Relaxed surfaces of Mn6TeF6O6 (R-3)

Miller indices refer to the conventional cell with roughly a = 9.6 Å, c = 9.2 Å. A slab's termination, or an adsorbate's site, needn't be the most stable one. Unless it was free, the lattice is the bulk crystal's, which may come from another functional.

A (0001) slab (48 F, 48 Mn, 48 O and 8 Te atoms), relaxed in r2SCAN:
152
Lattice="9.2462 0 0 0.0501 16.031 0 0 0 25.3714" pbc="T T F"
O 0.523 1.626 7.282
O 5.788 6.759 7.273
O 2.987 7.661 7.274
O 5.172 9.642 7.282
O 1.19 14.775 7.273
O 7.635 15.677 7.274
F 3.902 1.006 7.57
F 6.441 2.881 7.565
F 3.557 4.123 7.567
F 8.55 9.022 7.57
F 1.843 10.897 7.565
F 8.205 12.138 7.567
Mn 6.082 0.905 8.113
Mn 2.361 2.295 8.121
Mn 5.434 4.829 8.124
Mn 1.484 8.92 8.113
Mn 7.01 10.31 8.121
Mn 0.836 12.845 8.124
Te 0 0.002 8.188
Mn 8.498 3.08 8.224
Mn 2.358 5.818 8.211
Mn 7.693 7.134 8.217
Te 4.648 8.018 8.188
Mn 3.9 11.095 8.224
Mn 7.007 13.834 8.211
Mn 3.095 15.149 8.217
F 1.107 4.097 8.344
F 5.755 12.112 8.344
F 7.604 5.025 8.391
F 0.565 6.936 8.355
F 3.006 13.04 8.391
F 5.214 14.951 8.355
O 1.623 0.306 9.275
O 8.172 1.25 9.277
O 4.1 6.457 9.269
O 6.271 8.321 9.275
O 3.574 9.265 9.277
O 8.748 14.472 9.269
O 5.529 1.276 10.119
O 2.971 2.583 10.123
O 5.381 4.15 10.126
O 0.931 9.292 10.119
O 7.619 10.599 10.123
O 0.783 12.165 10.126
F 1.759 5.64 10.546
F 6.407 13.655 10.546
F 8.651 3.682 10.558
F 8.141 6.686 10.56
F 4.052 11.698 10.558
F 3.542 14.702 10.56
Te 4.63 2.667 11.12
Te 9.279 10.683 11.12
Mn 2.194 0.421 11.216
Mn 7.791 1.677 11.218
Mn 1.497 3.673 11.196
Mn 7.071 4.886 11.192
Mn 3.918 5.893 11.209
Mn 0.718 7.47 11.197
Mn 6.842 8.437 11.216
Mn 3.193 9.692 11.218
Mn 6.145 11.688 11.196
Mn 2.473 12.901 11.192
Mn 8.566 13.908 11.209
Mn 5.366 15.485 11.197
F 0.655 1.729 11.755
F 5.81 6.59 11.753
F 2.815 7.707 11.769
F 5.303 9.744 11.755
F 1.212 14.605 11.753
F 7.463 15.722 11.768
O 3.955 1.164 12.175
O 6.27 2.831 12.175
O 3.669 4.002 12.178
O 8.603 9.179 12.175
O 1.672 10.847 12.175
O 8.317 12.017 12.178
O 0.972 4 13.193
O 7.617 5.17 13.196
O 0.686 6.837 13.196
O 5.62 12.015 13.193
O 3.019 13.185 13.196
O 5.334 14.853 13.196
F 1.826 0.294 13.603
F 8.077 1.412 13.618
F 3.986 6.272 13.616
F 6.474 8.31 13.603
F 3.479 9.427 13.618
F 8.635 14.288 13.616
Mn 3.923 0.532 14.174
Mn 0.723 2.108 14.162
Mn 6.816 3.115 14.179
Mn 3.144 4.329 14.175
Mn 6.096 6.324 14.153
Mn 2.447 7.58 14.156
Mn 8.571 8.547 14.174
Mn 5.372 10.124 14.162
Mn 2.218 11.131 14.179
Mn 7.792 12.344 14.175
Mn 1.498 14.34 14.153
Mn 7.095 15.595 14.156
Te 9.257 5.334 14.251
Te 4.659 13.349 14.251
F 5.747 1.315 14.811
F 2.882 2.361 14.825
F 5.237 4.319 14.813
F 1.149 9.331 14.811
F 7.53 10.377 14.825
F 0.639 12.335 14.813
O 8.506 3.851 15.246
O 1.67 5.418 15.249
O 3.908 11.867 15.246
O 6.318 13.433 15.249
O 8.358 6.725 15.253
O 3.76 14.74 15.253
O 0.541 1.545 16.103
O 5.715 6.751 16.095
O 3.018 7.695 16.097
O 5.189 9.56 16.103
O 1.118 14.767 16.095
O 7.666 15.711 16.096
F 4.076 1.065 17.016
F 6.284 2.976 16.98
F 3.534 3.904 17.028
F 8.724 9.081 17.016
F 1.685 10.992 16.98
F 8.183 11.92 17.028
Mn 5.39 4.921 17.147
Mn 0.791 12.937 17.147
Mn 6.194 0.867 17.155
Mn 2.283 2.183 17.16
Mn 8.453 3.172 17.248
Te 4.641 7.999 17.184
Mn 1.596 8.883 17.155
Mn 6.931 10.198 17.16
Mn 3.855 11.187 17.248
Te 9.289 16.014 17.184
Mn 2.28 5.706 17.251
Mn 7.806 7.096 17.258
Mn 6.928 13.722 17.251
Mn 3.208 15.112 17.258
F 1.084 3.878 17.804
F 7.446 5.12 17.807
F 0.74 6.995 17.801
F 5.733 11.894 17.804
F 2.848 13.135 17.807
F 5.388 15.011 17.801
O 1.654 0.34 18.097
O 8.1 1.242 18.099
O 4.118 6.375 18.09
O 6.303 8.355 18.097
O 3.502 9.257 18.099
O 8.766 14.39 18.09

A (10-11) slab (12 F, 12 Mn, 12 O and 2 Te atoms), relaxed in r2SCAN:
38
Lattice="6.126 0 0 -0.8427 6.0769 0 0 0 25.4827" pbc="T T F"
F 3.181 0.272 7.144
F 4.223 2.975 7.216
Mn 3.426 4.793 7.573
O -0.674 5.369 7.982
Mn -0.134 3.377 8.28
F 1.905 3.306 8.382
Mn 3.27 1.487 8.784
O 5.405 1.681 9.245
O 3.432 5.405 9.626
Te 5.257 6.033 9.771
O 1.797 0.554 9.988
O -0.18 4.269 10.33
Mn 1.923 4.414 10.567
F 3.227 2.717 10.693
Mn 5.199 2.644 11.442
O 5.853 0.595 11.588
Mn 1.921 1.121 12.08
F 1.143 3.032 12.343
F 2.275 5.37 12.407
F 3.838 1.687 13.076
F 4.969 4.025 13.14
Mn 4.191 5.936 13.403
O 1.103 0.385 13.894
Mn 0.914 4.413 14.041
F 2.885 4.339 14.79
Mn 4.189 2.642 14.916
O 0.166 2.788 15.153
O 5.158 0.426 15.494
Te 0.856 1.024 15.712
O 2.68 1.652 15.857
O 0.707 5.376 16.237
Mn 2.842 5.57 16.699
F 4.208 3.751 17.101
Mn 0.12 3.68 17.203
O 0.66 1.688 17.501
Mn 2.686 2.264 17.91
F 3.774 0.708 18.339
F 1.889 4.082 18.267

A (01-12) slab (36 F, 36 Mn, 36 O and 6 Te atoms), relaxed in r2SCAN:
114
Lattice="9.2462 0 0 0.0381 12.2806 0 0 0 26.9637" pbc="T T F"
F 3.382 2.567 7.229
F 3.402 8.708 7.228
Mn 5.169 2.656 8.148
Mn 5.188 8.796 8.147
O 5.662 4.726 8.158
O 5.682 10.866 8.158
F 7.186 2.494 8.638
Mn 2.287 3.497 8.584
F 7.205 8.633 8.64
Mn 2.306 9.639 8.582
O 2.902 5.543 8.677
O 2.922 11.684 8.677
F 0.429 4.176 8.888
F 0.448 10.316 8.888
Mn 7.603 4.467 9.115
Mn 7.623 10.606 9.116
O 5.129 1.061 9.462
O 5.147 7.202 9.462
F 8.604 0.219 9.571
Te 4.586 5.369 9.611
F 8.624 6.36 9.572
Te 4.606 11.51 9.611
O 4.026 3.52 9.868
O 4.045 9.661 9.867
Mn 1.431 6.134 10.014
Mn 1.45 12.274 10.014
F 1.676 2.084 10.271
F 1.695 8.224 10.27
Mn 7.047 1.175 10.541
Mn 7.066 7.314 10.541
O 6.239 5.148 10.648
O 6.258 11.288 10.648
F 8.157 3.093 10.999
F 8.176 9.233 10.999
Mn 3.905 1.942 11.201
O 3.582 6.008 11.167
Mn 3.924 8.082 11.201
O 3.602 12.148 11.166
Mn 0.728 3.326 11.92
O 0.938 5.443 11.9
Mn 0.747 9.466 11.919
O 0.958 11.583 11.9
F 5.828 2.349 11.961
F 5.847 8.489 11.961
Mn 6.839 4.219 12.379
Mn 6.858 10.359 12.379
O 7.629 0.404 12.52
F 2.794 3.279 12.476
O 7.648 6.544 12.52
F 2.813 9.419 12.476
Mn 3.163 5.266 13.047
Mn 3.183 11.406 13.046
O 0.699 1.808 13.318
O 0.718 7.948 13.318
Te 0 0 13.482
F 4.01 1.156 13.488
F 5.256 4.985 13.476
Te 0.019 6.14 13.482
F 4.029 7.296 13.488
F 5.275 11.125 13.476
O 8.567 4.333 13.646
O 8.586 10.473 13.646
Mn 6.102 0.875 13.917
Mn 6.121 7.015 13.917
O 1.636 5.736 14.444
O 1.655 11.877 14.444
F 6.472 2.862 14.488
F 6.49 9.002 14.488
Mn 2.426 1.922 14.584
Mn 2.445 8.062 14.584
Mn 8.537 2.815 15.044
F 3.437 3.791 15.003
Mn 8.556 8.955 15.044
F 3.456 9.932 15.003
O 8.327 0.698 15.063
O 8.346 6.838 15.064
O 5.683 0.132 15.797
Mn 5.36 4.198 15.763
O 5.702 6.273 15.797
Mn 5.379 10.339 15.763
F 1.109 3.047 15.965
F 1.128 9.188 15.964
O 3.027 0.992 16.316
O 3.046 7.133 16.315
Mn 2.218 4.966 16.423
Mn 2.238 11.107 16.423
F 7.59 4.057 16.693
F 7.609 10.196 16.693
Mn 7.834 0.006 16.95
Mn 7.854 6.147 16.95
O 5.239 2.62 17.096
O 5.258 8.76 17.096
Te 4.679 0.771 17.353
F 0.661 5.921 17.392
Te 4.697 6.911 17.353
F 0.68 12.061 17.392
O 4.137 5.079 17.502
O 4.157 11.219 17.502
Mn 1.662 1.673 17.849
Mn 1.681 7.815 17.848
F 8.836 1.965 18.076
F 8.855 8.105 18.076
O 6.363 0.598 18.286
F 2.079 3.646 18.326
O 6.382 6.737 18.287
F 2.098 9.788 18.324
Mn 6.979 2.643 18.38
Mn 6.997 8.782 18.382
O 3.604 1.415 18.806
Mn 4.097 3.484 18.816
O 3.622 7.555 18.806
Mn 4.115 9.625 18.817
F 5.883 3.574 19.735
F 5.902 9.713 19.736
